Relaxed structures from a DFT study of LiTaO3 (R3c); LiNbO3-type structure, in hydrostatic tension

They can include metastable forms, forms that only their symmetry keeps from distorting, and reference structures, such as a clean host or a free molecule. Many lattices were held, and may come from another functional.

The crystal (LiTaO3), relaxed in r2SCAN with its hydrostatic tensile strain held at 0.8%:
{"group": "R3c", "cell": {"a": 5.183, "c": 13.874}, "sites": [["Li", "6a", 0, 0, 0.2207], ["O", "18b", 0.0096, 0.385, 0.2681], ["Ta", "6a", 0, 0, 0.004]]}

The crystal (LiTaO3), relaxed in r2SCAN with its hydrostatic tensile strain held at 2%:
{"group": "R3c", "cell": {"a": 5.256, "c": 13.977}, "sites": [["Li", "6a", 0, 0, 0.22], ["O", "18b", 0.0085, 0.3933, 0.2684], ["Ta", "6a", 0, 0, 0.0037]]}

The crystal (LiTaO3), relaxed in r2SCAN with its hydrostatic tensile strain held at 4%:
{"group": "R3c", "cell": {"a": 5.378, "c": 14.154}, "sites": [["Li", "6a", 0, 0, 0.2139], ["O", "18b", 0.008, 0.4113, 0.2705], ["Ta", "6a", 0, 0, 0.0036]]}

The crystal (LiTaO3), relaxed in r2SCAN with its hydrostatic tensile strain held at 8%:
{"group": "R3c", "cell": {"a": 5.625, "c": 14.48}, "sites": [["Li", "6a", 0, 0, 0.3019], ["O", "18b", 0.1583, 0.3419, 0.0579], ["Ta", "6a", 0, 0, 0.4954]]}

The crystal (LiTaO3), relaxed in r2SCAN with its hydrostatic tensile strain held at 5%:
{"group": "R3c", "cell": {"a": 5.44, "c": 14.232}, "sites": [["Li", "6a", 0, 0, 0.2094], ["O", "18b", 0.0083, 0.4238, 0.2719], ["Ta", "6a", 0, 0, 0.0039]]}

The crystal (LiTaO3), relaxed in r2SCAN with its hydrostatic tensile strain held at 4.5%:
{"group": "R3c", "cell": {"a": 5.409, "c": 14.19}, "sites": [["Li", "6a", 0, 0, 0.212], ["O", "18b", 0.0081, 0.4171, 0.2711], ["Ta", "6a", 0, 0, 0.0037]]}

The crystal (LiTaO3), relaxed in r2SCAN with its hydrostatic tensile strain held at 6%:
{"group": "R3c", "cell": {"a": 5.502, "c": 14.312}, "sites": [["Li", "6a", 0, 0, 0.2952], ["O", "18b", 0.1061, 0.342, 0.06], ["Ta", "6a", 0, 0, 0.4958]]}

The crystal (LiTaO3), relaxed in r2SCAN with its hydrostatic tensile strain held at 5.38%:
{"group": "R3c", "cell": {"a": 5.463, "c": 14.268}, "sites": [["Li", "6a", 0, 0, 0.2924], ["O", "18b", 0.0958, 0.3418, 0.0609], ["Ta", "6a", 0, 0, 0.496]]}

The crystal (LiTaO3), relaxed in PBEsol with its hydrostatic tensile strain held at 0.8%:
{"group": "R3c", "cell": {"a": 5.19, "c": 13.853}, "sites": [["Li", "6a", 0, 0, 0.2786], ["O", "18b", 0.0531, 0.343, 0.0656], ["Ta", "6a", 0, 0, 0.4956]]}

The crystal (LiTaO3), relaxed in PBEsol with its hydrostatic tensile strain held at 2%:
{"group": "R3c", "cell": {"a": 5.262, "c": 13.964}, "sites": [["Li", "6a", 0, 0, 0.22], ["O", "18b", 0.0088, 0.395, 0.2683], ["Ta", "6a", 0, 0, 0.0041]]}

The crystal (LiTaO3), relaxed in PBEsol with its hydrostatic tensile strain held at 4%:
{"group": "R3c", "cell": {"a": 5.384, "c": 14.133}, "sites": [["Li", "6a", 0, 0, 0.2871], ["O", "18b", 0.0815, 0.3421, 0.0628], ["Ta", "6a", 0, 0, 0.4957]]}

The crystal (LiTaO3), relaxed in PBEsol with its hydrostatic tensile strain held at 6%:
{"group": "R3c", "cell": {"a": 5.511, "c": 14.284}, "sites": [["Li", "6a", 0, 0, 0.2038], ["O", "18b", 0.0096, 0.4464, 0.2734], ["Ta", "6a", 0, 0, 0.005]]}

The crystal (LiTaO3), relaxed in PBEsol with its hydrostatic tensile strain held at 5%:
{"group": "R3c", "cell": {"a": 5.448, "c": 14.208}, "sites": [["Li", "6a", 0, 0, 0.2083], ["O", "18b", 0.0091, 0.429, 0.272], ["Ta", "6a", 0, 0, 0.0047]]}

The crystal (LiTaO3), relaxed in PBEsol with its hydrostatic tensile strain held at 8%:
{"group": "R3c", "cell": {"a": 5.627, "c": 14.486}, "sites": [["Li", "6a", 0, 0, 0.3026], ["O", "18b", 0.1702, 0.3422, 0.0579], ["Ta", "6a", 0, 0, 0.4948]]}

The crystal (LiTaO3), relaxed in PBEsol with its hydrostatic tensile strain held at 7%:
{"group": "R3c", "cell": {"a": 5.574, "c": 14.358}, "sites": [["Li", "6a", 0, 0, 0.2998], ["O", "18b", 0.137, 0.343, 0.0588], ["Ta", "6a", 0, 0, 0.4947]]}

The crystal (LiTaO3), relaxed in RPBE with its hydrostatic tensile strain held at 0.8%:
{"group": "R3c", "cell": {"a": 5.295, "c": 14.128}, "sites": [["Li", "6a", 0, 0, 0.2199], ["O", "18b", 0.0076, 0.3916, 0.2687], ["Ta", "6a", 0, 0, 0.0029]]}

The crystal (LiTaO3), relaxed in RPBE with its hydrostatic tensile strain held at 2%:
{"group": "R3c", "cell": {"a": 5.366, "c": 14.251}, "sites": [["Li", "6a", 0, 0, 0.2835], ["O", "18b", 0.0673, 0.3404, 0.0634], ["Ta", "6a", 0, 0, 0.4974]]}

The crystal (LiTaO3), relaxed in RPBE with its hydrostatic tensile strain held at 4%:
{"group": "R3c", "cell": {"a": 5.488, "c": 14.439}, "sites": [["Li", "6a", 0, 0, 0.2925], ["O", "18b", 0.0896, 0.3406, 0.0606], ["Ta", "6a", 0, 0, 0.4969]]}

The crystal (LiTaO3), relaxed in RPBE with its hydrostatic tensile strain held at 6%:
{"group": "R3c", "cell": {"a": 5.613, "c": 14.615}, "sites": [["Li", "6a", 0, 0, 0.1993], ["O", "18b", 0.0076, 0.4571, 0.2753], ["Ta", "6a", 0, 0, 0.0038]]}

The crystal (LiTaO3), relaxed in RPBE with its hydrostatic tensile strain held at 8%:
{"group": "R3c", "cell": {"a": 5.716, "c": 14.906}, "sites": [["Li", "6a", 0, 0, 0.3063], ["O", "18b", 0.1693, 0.3391, 0.056], ["Ta", "6a", 0, 0, 0.4967]]}

The crystal (LiTaO3), relaxed in RPBE with its hydrostatic tensile strain held at 5%:
{"group": "R3c", "cell": {"a": 5.551, "c": 14.525}, "sites": [["Li", "6a", 0, 0, 0.2031], ["O", "18b", 0.0075, 0.4381, 0.2741], ["Ta", "6a", 0, 0, 0.0035]]}
